Relaxed structures: Fm-3m YP(100) on F-43m ZnTe(100)

9 cells of YP(100) on 8 of ZnTe(100), with [01-1] along [001]; the film is strained by +1.2% and +1.2% in the plane and −0.1% along its normal. The learned potential PET-MAD placed the film on the substrate, for up to three pairs of terminations. DFT then relaxed up to 6 Å on each side of the interface, with the rest of the substrate held and the rest of the film rigid, and the same atoms of each slab alone.

The interface (45 P, 48 Te, 45 Y and 48 Zn atoms), relaxed in r2SCAN+rVV10:
186
Lattice="8.606 8.606 0 -8.606 8.606 0 0 0 43.2" pbc="T T F"
Zn -0.003 0.006 6.652
Te 0.002 2.439 6.7
Zn -4.306 4.308 6.652
Zn 4.3 4.308 6.652
Te 0.004 6.177 6.696
Te -4.301 6.742 6.7
Te 4.305 6.742 6.7
Zn -0.003 8.611 6.652
Te -4.299 10.48 6.696
Te 4.307 10.48 6.696
Te 0.002 11.045 6.7
Te 0.004 14.783 6.696
Zn -2.15 2.154 8.291
Zn -6.452 6.457 8.291
Zn -2.147 6.455 8.289
Zn 2.153 6.457 8.291
Zn -6.45 10.758 8.289
Zn -2.15 10.76 8.291
Zn 2.155 10.758 8.289
Zn -2.148 15.061 8.289
Te -2.165 4.304 9.827
Te 2.165 4.303 9.827
Te -6.468 8.607 9.827
Te -2.138 8.606 9.827
Te 2.138 8.607 9.827
Te 6.468 8.606 9.827
Te -2.165 12.911 9.827
Te 2.165 12.909 9.827
Zn 0 0 11.351
Zn -4.303 4.303 11.351
Zn 0 4.303 11.351
Zn 4.303 4.303 11.351
Zn -4.303 8.606 11.351
Zn 0 8.606 11.351
Zn 4.303 8.606 11.351
Zn 0 12.909 11.351
Te 0 2.151 12.873
Te -4.303 6.455 12.873
Te 0 6.455 12.873
Te 4.303 6.455 12.873
Te -4.303 10.758 12.873
Te 0 10.758 12.873
Te 4.303 10.758 12.873
Te 0 15.06 12.873
Zn -2.151 2.151 14.394
Zn 2.151 2.151 14.394
Zn -6.455 6.455 14.394
Zn -2.152 6.455 14.394
Zn 2.151 6.455 14.394
Zn 6.455 6.455 14.394
Zn -2.151 10.758 14.394
Zn 2.151 10.758 14.394
Te -2.151 4.303 15.915
Te 2.151 4.303 15.915
Te -6.455 8.606 15.915
Te -2.152 8.606 15.915
Te 2.152 8.606 15.915
Te 6.455 8.606 15.915
Te -2.152 12.909 15.915
Te 2.152 12.909 15.915
Zn 0 0 17.437
Zn -4.303 4.303 17.437
Zn 0 4.303 17.437
Zn 4.303 4.303 17.437
Zn -4.303 8.606 17.437
Zn 0 8.606 17.437
Zn 4.303 8.606 17.437
Zn 0 12.909 17.437
Te 4.302 6.477 18.85
Te -4.304 10.735 18.849
Te -0.047 2.155 18.952
Te -0.047 6.451 18.953
Te 0.045 10.761 18.952
Te 0.045 15.057 18.952
Te -4.304 6.461 19.068
Te 4.303 10.751 19.069
Zn 2.165 6.467 20.342
Zn 6.439 6.467 20.341
Zn -6.44 10.742 20.34
Zn -2.168 10.743 20.34
Zn -2.123 2.121 20.612
Zn -6.485 6.484 20.612
Zn -2.124 6.485 20.612
Zn 2.121 10.728 20.611
Te 2.56 4.301 21.79
Te -2.562 12.908 21.79
Te 1.975 8.438 22.051
Te 6.627 8.437 22.051
Te -6.63 8.775 22.051
Te -1.98 8.776 22.051
Te -2.049 4.303 22.168
Te 2.046 12.909 22.168
Zn 4.301 7.827 22.938
Zn -4.305 9.392 22.938
Zn 0.39 4.305 23.012
Zn -0.394 12.909 23.012
Y 4.3 4.309 24.929
P 1.326 4.311 25.198
P 4.3 7.157 25.173
Y 1.38 7.259 25.219
Y 7.219 7.259 25.219
Y -7.225 9.966 25.219
Y -1.387 9.966 25.219
P -4.306 10.067 25.172
P -1.332 12.916 25.197
P -1.448 1.474 25.286
P -1.448 7.145 25.288
P 1.441 10.08 25.286
P 1.442 15.751 25.287
P -4.306 4.311 25.372
Y -1.533 4.31 25.371
Y -4.306 7.094 25.37
Y 4.3 10.132 25.369
Y 1.527 12.916 25.372
P 4.3 4.309 27.909
P 1.446 1.449 28.035
Y 1.423 4.31 28.049
P 1.446 7.171 28.036
Y 4.3 7.154 28.046
P 7.153 7.171 28.036
Y -4.306 10.071 28.046
P -1.453 10.055 28.035
Y -1.429 12.916 28.049
Y -1.428 1.44 28.077
Y -4.306 4.31 28.13
P -1.436 4.31 28.131
P -4.306 7.2 28.084
Y -1.428 7.18 28.078
Y 1.422 10.046 28.077
P 4.3 10.025 28.083
P 1.43 12.916 28.132
Y 1.422 15.786 28.078
P -1.438 1.441 30.892
Y 1.431 1.441 30.892
P -4.307 4.31 30.892
Y -1.438 4.31 30.892
P 1.431 4.31 30.892
Y 4.3 4.31 30.892
P -7.175 7.178 30.892
Y -4.307 7.178 30.892
P -1.438 7.178 30.892
Y 1.431 7.178 30.892
P 4.3 7.178 30.892
Y 7.168 7.178 30.892
P -4.306 10.047 30.892
Y -1.438 10.047 30.892
P 1.431 10.047 30.892
Y 4.3 10.047 30.892
P -1.438 12.916 30.892
Y 1.431 12.916 30.892
Y -1.435 1.442 33.732
P 1.43 1.443 33.703
Y -4.304 4.311 33.732
P -1.438 4.312 33.703
Y 1.433 4.311 33.732
P 4.299 4.312 33.703
Y -7.173 7.179 33.732
P -4.307 7.181 33.703
Y -1.435 7.179 33.732
P 1.43 7.181 33.703
Y 4.302 7.179 33.732
P 7.168 7.181 33.703
Y -4.304 10.048 33.732
P -1.438 10.049 33.703
Y 1.433 10.048 33.732
P 4.299 10.049 33.703
Y -1.435 12.917 33.732
P 1.43 12.918 33.703
Y 1.433 1.442 36.447
Y -1.435 4.311 36.447
Y 4.302 4.311 36.447
Y -4.304 7.18 36.447
Y 1.433 7.18 36.447
Y 7.171 7.18 36.447
Y -1.435 10.048 36.447
Y 4.302 10.048 36.447
Y 1.433 12.917 36.447
P -1.434 1.443 36.567
P -4.303 4.312 36.567
P 1.435 4.312 36.567
P -7.171 7.181 36.567
P -1.434 7.181 36.567
P 4.303 7.181 36.567
P -4.303 10.049 36.567
P 1.435 10.049 36.567
P -1.434 12.918 36.567

The strained slab of Fm-3m YP(100) alone (45 P and 45 Y atoms), relaxed in r2SCAN+rVV10:
90
Lattice="8.606 8.606 0 -8.606 8.606 0 0 0 25.6" pbc="T T F"
P -1.437 1.442 7.118
P -4.306 4.311 7.119
P 1.432 4.31 7.119
P -7.175 7.179 7.119
P -1.437 7.179 7.119
P 4.3 7.179 7.119
P -4.306 10.048 7.119
P 1.432 10.048 7.118
P -1.437 12.916 7.119
Y 1.431 1.442 7.242
Y -1.438 4.31 7.242
Y 4.3 4.31 7.242
Y -4.306 7.179 7.242
Y 1.431 7.179 7.242
Y 7.169 7.179 7.242
Y -1.438 10.048 7.242
Y 4.3 10.048 7.242
Y 1.431 12.916 7.242
Y -1.438 1.441 9.966
P 1.431 1.441 9.984
Y -4.306 4.31 9.966
P -1.438 4.31 9.984
Y 1.431 4.31 9.966
P 4.3 4.31 9.984
Y -7.175 7.178 9.966
P -4.306 7.179 9.984
Y -1.438 7.178 9.966
P 1.431 7.179 9.984
Y 4.3 7.178 9.966
P 7.168 7.179 9.984
Y -4.306 10.047 9.966
P -1.438 10.047 9.984
Y 1.431 10.047 9.966
P 4.3 10.047 9.984
Y -1.438 12.916 9.966
P 1.431 12.916 9.984
P -1.438 1.441 12.802
Y 1.43 1.441 12.802
P -4.307 4.31 12.802
Y -1.438 4.31 12.802
P 1.43 4.31 12.802
Y 4.299 4.31 12.802
P -7.176 7.178 12.802
Y -4.307 7.178 12.802
P -1.438 7.178 12.802
Y 1.43 7.178 12.802
P 4.299 7.178 12.802
Y 7.167 7.178 12.802
P -4.307 10.047 12.802
Y -1.438 10.047 12.802
P 1.43 10.047 12.802
Y 4.299 10.047 12.802
P -1.438 12.916 12.802
Y 1.43 12.916 12.802
Y -1.436 1.442 15.642
P 1.43 1.443 15.613
Y -4.305 4.311 15.642
P -1.439 4.312 15.613
Y 1.433 4.311 15.642
P 4.298 4.312 15.613
Y -7.173 7.179 15.642
P -4.308 7.181 15.613
Y -1.436 7.179 15.642
P 1.43 7.181 15.613
Y 4.301 7.179 15.642
P 7.167 7.181 15.613
Y -4.305 10.048 15.642
P -1.439 10.049 15.613
Y 1.433 10.048 15.642
P 4.298 10.049 15.613
Y -1.436 12.917 15.642
P 1.43 12.918 15.613
Y 1.433 1.442 18.357
Y -1.436 4.311 18.357
Y 4.301 4.311 18.357
Y -4.305 7.18 18.357
Y 1.433 7.18 18.357
Y 7.17 7.18 18.357
Y -1.436 10.048 18.357
Y 4.301 10.048 18.357
Y 1.433 12.917 18.357
P -1.435 1.443 18.477
P -4.304 4.312 18.477
P 1.434 4.312 18.477
P -7.172 7.181 18.477
P -1.435 7.181 18.477
P 4.303 7.181 18.477
P -4.304 10.049 18.477
P 1.434 10.049 18.477
P -1.435 12.918 18.477

The interface (45 P, 48 Te, 45 Y and 48 Zn atoms), relaxed in r2SCAN+rVV10:
186
Lattice="8.606 8.606 0 -8.606 8.606 0 0 0 48" pbc="T T F"
Te 0.006 6.438 7.391
Te -4.298 10.741 7.391
Te 4.309 10.741 7.391
Te 0.006 15.044 7.391
Zn -1.569 6.461 9.318
Zn 1.576 6.464 9.323
Zn -5.872 10.764 9.318
Zn -2.727 10.767 9.323
Zn 2.734 10.764 9.318
Zn 5.879 10.767 9.323
Zn -1.569 15.067 9.318
Zn 1.576 15.07 9.323
Te -2.152 4.312 10.714
Te 2.153 4.307 10.712
Te -6.455 8.615 10.714
Te -2.15 8.61 10.712
Te 2.151 8.615 10.714
Te 6.456 8.61 10.712
Te -2.152 12.918 10.714
Te 2.153 12.913 10.712
Zn 0.001 4.281 12.25
Zn -4.302 8.584 12.25
Zn 4.304 8.584 12.25
Zn 0.001 12.887 12.25
Zn 0 0.021 12.253
Zn -4.303 4.324 12.253
Zn 4.303 4.324 12.253
Zn 0 8.627 12.253
Te 0 2.151 13.764
Te -4.303 6.455 13.764
Te 0 6.455 13.764
Te 4.303 6.455 13.764
Te -4.303 10.758 13.764
Te 0 10.758 13.764
Te 4.303 10.758 13.764
Te 0 15.06 13.764
Zn -2.151 2.151 15.285
Zn 2.151 2.151 15.285
Zn -6.455 6.455 15.285
Zn -2.152 6.455 15.285
Zn 2.151 6.455 15.285
Zn 6.455 6.455 15.285
Zn -2.151 10.758 15.285
Zn 2.151 10.758 15.285
Te -2.151 4.303 16.807
Te 2.151 4.303 16.807
Te -6.455 8.606 16.807
Te -2.152 8.606 16.807
Te 2.152 8.606 16.807
Te 6.455 8.606 16.807
Te -2.152 12.909 16.807
Te 2.152 12.909 16.807
Zn 0 0 18.328
Zn -4.303 4.303 18.328
Zn 0 4.303 18.328
Zn 4.303 4.303 18.328
Zn -4.303 8.606 18.328
Zn 0 8.606 18.328
Zn 4.303 8.606 18.328
Zn 0 12.909 18.328
Te 0 2.151 19.849
Te -4.303 6.455 19.849
Te 0 6.455 19.849
Te 4.303 6.455 19.849
Te -4.303 10.758 19.849
Te 0 10.758 19.849
Te 4.303 10.758 19.849
Te 0 15.06 19.849
Zn -6.436 10.758 21.341
Zn -2.13 6.448 21.381
Zn 2.129 6.463 21.368
Zn -2.176 10.757 21.374
Zn 2.179 10.758 21.372
Zn 6.421 10.758 21.385
Zn 2.129 15.05 21.368
Zn -2.129 15.065 21.38
Te -2.127 4.306 22.939
Te 2.097 4.283 22.869
Te -6.509 8.626 22.867
Te -2.169 8.61 22.939
Te 2.155 8.603 22.907
Te 6.478 8.603 22.934
Te -2.169 12.904 22.938
Te 2.155 12.911 22.91
Zn 4.221 4.873 24.241
Zn -4.385 8.044 24.244
Zn 0.022 0.864 24.283
Zn 0.023 3.433 24.287
Zn -4.27 4.887 24.29
Zn 4.335 8.019 24.284
Zn -0.014 9.248 24.289
Zn -0.017 12.265 24.29
Te 4.029 6.429 26.203
Te -4.607 6.485 26.199
Te 0.479 10.756 26.253
Te -0.345 2.144 26.536
P 1.794 4.991 29.238
P -6.813 7.863 29.238
P -1.054 7.851 29.212
P -3.937 10.73 29.172
P -1.055 13.608 29.214
P -1.087 2.123 29.303
Y 1.814 2.124 29.274
P -3.924 4.949 29.286
Y 4.682 5.007 29.285
Y -3.923 7.846 29.281
Y 1.811 7.846 29.342
P 4.683 7.904 29.291
Y -1.074 10.73 29.254
P 1.824 10.729 29.282
Y 1.811 13.612 29.343
Y -1.061 5.021 29.357
Y 7.545 7.831 29.359
Y 4.642 10.73 29.392
Y -3.933 10.729 32.048
Y -1.05 2.124 32.122
P 1.804 2.123 32.073
Y -3.936 4.998 32.092
P -1.063 4.991 32.095
Y 1.81 4.985 32.07
P 4.674 4.988 32.072
Y -6.795 7.868 32.07
P -3.932 7.864 32.071
Y -1.069 7.871 32.066
P 1.8 7.859 32.092
Y 4.67 7.855 32.094
P 7.543 7.862 32.096
P -1.069 10.729 32.066
Y 1.788 10.729 32.096
P 4.678 10.729 32.117
Y -1.069 13.587 32.066
P 1.8 13.6 32.092
P -1.064 2.123 34.91
Y 1.804 2.123 34.91
P -3.933 4.992 34.91
Y -1.064 4.992 34.91
P 1.804 4.992 34.91
Y 4.673 4.992 34.91
P -6.801 7.861 34.91
Y -3.933 7.861 34.91
P -1.064 7.861 34.91
Y 1.805 7.861 34.91
P 4.673 7.861 34.91
Y 7.542 7.861 34.91
P -3.933 10.729 34.91
Y -1.064 10.729 34.91
P 1.804 10.729 34.91
Y 4.673 10.729 34.91
P -1.064 13.598 34.91
Y 1.804 13.598 34.91
P 1.804 2.126 37.722
P -1.065 4.994 37.722
P 4.673 4.994 37.722
P -3.933 7.863 37.722
P 1.804 7.863 37.722
P 7.541 7.863 37.722
P -1.065 10.732 37.722
P 4.673 10.732 37.722
P 1.804 13.6 37.722
Y -1.062 2.124 37.75
Y -3.93 4.993 37.75
Y 1.807 4.993 37.75
Y -6.799 7.862 37.75
Y -1.062 7.862 37.75
Y 4.676 7.862 37.75
Y -3.93 10.73 37.75
Y 1.807 10.73 37.75
Y -1.062 13.599 37.75
Y 1.807 2.125 40.466
Y -1.062 4.993 40.466
Y 4.676 4.993 40.466
Y -3.93 7.862 40.466
Y 1.807 7.862 40.466
Y 7.544 7.862 40.466
Y -1.062 10.73 40.466
Y 4.676 10.73 40.466
Y 1.807 13.599 40.466
P -1.06 2.125 40.586
P -3.929 4.994 40.586
P 1.808 4.994 40.586
P -6.798 7.863 40.586
P -1.06 7.863 40.586
P 4.677 7.863 40.586
P -3.929 10.731 40.586
P 1.808 10.731 40.586
P -1.06 13.6 40.586
